Relaxed crystal structures

Sc5Co (C2/m), relaxed in r2SCAN:
{"group": "C2/m", "cell": {"a": 11.111, "b": 3.299, "c": 7.731, "beta": 112.15}, "sites": [["Sc", "2a", 0, 0, 0], ["Sc", "4i", 0.3326, 0, 0.2124], ["Sc", "4i", 0.3661, 0, 0.628], ["Co", "2c", 0, 0, 0.5]]}

Sc5Co (Cmcm), relaxed in r2SCAN:
{"group": "Cmcm", "cell": {"a": 3.353, "b": 11.364, "c": 13.99}, "sites": [["Sc", "4c", 0, 0.7176, 0.25], ["Sc", "8f", 0, 0.4278, 0.1368], ["Sc", "8f", 0, 0.1504, 0.0594], ["Co", "4c", 0, 0.0411, 0.25]]}

HfCoGa2 (I4mm), relaxed in r2SCAN:
{"group": "I4mm", "cell": {"a": 12.147, "c": 8.051}, "sites": [["Hf", "2a", 0, 0, 0], ["Hf", "2a", 0, 0, 0.4637], ["Hf", "8c", 0.2006, 0.2006, 0.5814], ["Hf", "8d", 0.2807, 0, 0.0694], ["Co", "4b", 0, 0.5, 0.3433], ["Co", "8c", 0.1627, 0.1627, 0.9266], ["Co", "8d", 0.2162, 0, 0.433], ["Ga", "8c", 0.1317, 0.1317, 0.2376], ["Ga", "8d", 0.1617, 0, 0.7445], ["Ga", "8d", 0.3838, 0, 0.5939], ["Ga", "16e", 0.1399, 0.3516, 0.3328]]}

ErCoIn5 (P4/mmm), relaxed in r2SCAN:
{"group": "P4/mmm", "cell": {"a": 4.529, "c": 7.407}, "sites": [["Er", "1a", 0, 0, 0], ["Co", "1b", 0, 0, 0.5], ["In", "1c", 0.5, 0.5, 0], ["In", "4i", 0, 0.5, 0.3062]]}
